Crystal record: La2Ni2SnSiC2 (P4mm)

This crystal was derived from LaNiSiN (P4/nmm; itself a constructed crystal) by making a 1 + 1 superlattice of Si and Sn (100) planes (on the ordered crystal's own axes), then replacing N by C.

Structure relaxed by r2SCAN in a DFT program. Relaxed separately: PBEsol and the machine-learned potential PET-OMat-S.

Computing times, on virtual CPUs of a shared AMD EPYC server
Method | k-points | One run
r2SCAN | 9×9×4 | 69 s on 1 CPU
PBEsol | 9×9×4 | 42 s on 1 CPU
r2SCAN (second run) | 9×9×4 | 38 s on 1 CPU
PET-OMat-S | n/a | under 1 s on 1 CPU
PBEsol+DMFT (w2dynamics) | 10×10×4 | not given
One run is the wall time to compute the 8-atom cell from scratch, at fixed geometry with those k-points, plus any analysis of its bands, orbitals and charges, which differs between methods. DMFT's k-points and times are for primitive cells, which can have fewer atoms, and one run covers its bands and all the iterations of its loop.

The properties listed below are for a state with no moment on Ni. The formation energy's elemental references include diamond-cubic C. The density of states is a broadened average over interpolated bands, and can be 20% or more from the value at the Fermi level itself.

{"space_group": "P4mm (No. 99)", "abc_angstrom": [3.909, 3.909, 9.238], "angles": [90, 90, 90], "sites": [["C", "1a", 0, 0, 0.6175], ["C", "1b", 0.5, 0.5, 0.3544], ["Sn", "1a", 0, 0, 0.8494], ["Si", "1b", 0.5, 0.5, 0.1591], ["Ni", "2c", 0, 0.5, 0.0265], ["La", "1a", 0, 0, 0.3383], ["La", "1b", 0.5, 0.5, 0.6283]]}

At 0 K, PBEsol finds no imaginary vibration at the zone centre.

Formation energy (eV/atom): r2SCAN gives −0.352, PBEsol gives −0.283, PET-OMat-S gives −0.288
Volume per atom (Å³): r2SCAN gives 17.65, PBEsol gives 17.15, PET-OMat-S gives 17.75
Bulk modulus (GPa): r2SCAN gives 114, PBEsol gives 117, PET-OMat-S gives 103
Density of states at E_F (states/eV per atom): r2SCAN gives 0.44, PBEsol gives 0.48
Shear modulus (GPa): r2SCAN gives 49, PBEsol gives 49, PET-OMat-S gives 45
Debye temperature from elasticity (K): r2SCAN gives 347, PBEsol gives 345, PET-OMat-S gives 331

It has no band gap in r2SCAN. Dynamical mean-field theory (PBEsol+DMFT in w2dynamics; U = 8.9 eV and J = 0.93 eV on Ni d; no 4f states) describes the paramagnet at 600 K. Such results depend on U and J. The paramagnet is a Fermi liquid. It has a mass enhancement of 1.2 and no large unscreened d moment.